Relaxed crystal structures

Ba2SrWO6 (P21/c), relaxed in PBEsol:
{"group": "P2_1/n", "cell": {"a": 6.055, "b": 6.032, "c": 8.511, "beta": 89.29}, "sites": [["W", "2a", 0, 0, 0], ["Sr", "2d", 0, 0, 0.5], ["Ba", "4e", 0.5073, 0.9756, 0.2506], ["O", "4e", 0.0745, 0.017, 0.2195], ["O", "4e", 0.7554, 0.1983, 0.0385], ["O", "4e", 0.1923, 0.2495, 0.9567]]}

Tl2WO4 (P-3m1), relaxed in r2SCAN:
{"group": "P-3m1", "cell": {"a": 6.226, "c": 8.339}, "sites": [["Tl", "1a", 0, 0, 0], ["Tl", "1b", 0, 0, 0.5], ["Tl", "2d", "1/3", "2/3", 0.8195], ["W", "2d", "1/3", "2/3", 0.3174], ["O", "2d", "1/3", "2/3", 0.5317], ["O", "6i", 0.1786, 0.8214, 0.2434]]}

BaPb4WO8 (F-43m), relaxed in r2SCAN:
{"group": "F-43m", "cell": {"a": 10.497}, "sites": [["Ba", "4a", 0, 0, 0], ["W", "4d", 0.75, 0.75, 0.75], ["Pb", "16e", 0.365, 0.365, 0.365], ["O", "16e", 0.1524, 0.1524, 0.1524], ["O", "16e", 0.848, 0.848, 0.848]]}

BaPb4WO8 (P-4n2), relaxed in r2SCAN:
{"group": "P-4n2", "cell": {"a": 7.341, "c": 10.389}, "sites": [["W", "2a", 0, 0, 0], ["Ba", "2c", 0, 0.5, 0.25], ["O", "8i", 0.0917, 0.1762, 0.0989], ["O", "8i", -0.028, 0.1978, 0.3995], ["Pb", "8i", -0.0367, 0.2325, 0.6156]]}

RaPb4WO8 (P-4n2), relaxed in r2SCAN:
{"group": "P-4n2", "cell": {"a": 7.427, "c": 10.51}, "sites": [["W", "2a", 0, 0, 0], ["Ra", "2c", 0, 0.5, 0.25], ["O", "8i", 0.0967, 0.171, 0.0978], ["O", "8i", -0.0275, 0.1948, 0.401], ["Pb", "8i", -0.0371, 0.2302, 0.6145]]}

RaPb4WO8 (P2/c), relaxed in r2SCAN:
{"group": "P2/c", "cell": {"a": 5.599, "b": 18.853, "c": 5.678, "beta": 90.44}, "sites": [["W", "2e", 0, 0.0762, 0.25], ["Ra", "2f", 0.5, 0.0907, 0.75], ["O", "4g", 0.235, 0.0264, 0.3931], ["O", "4g", 0.8704, 0.1321, 0.4628], ["Pb", "2e", 0, 0.2951, 0.75], ["Pb", "2f", 0.5, 0.2957, 0.25], ["O", "4g", 0.2509, 0.359, 0.0005], ["O", "4g", 0.2508, 0.3581, 0.4997], ["Pb", "2e", 0, 0.4216, 0.25], ["Pb", "2f", 0.5, 0.4218, 0.75]]}

RaPb4WO8 (I-4), relaxed in r2SCAN:
{"group": "I-4", "cell": {"a": 7.388, "c": 10.643}, "sites": [["W", "2a", 0, 0, 0], ["Ra", "2c", 0, 0.5, 0.25], ["O", "8g", 0.087, 0.178, 0.0958], ["O", "8g", 0.0327, 0.1959, 0.4036], ["Pb", "8g", 0.0448, 0.2304, 0.6129]]}
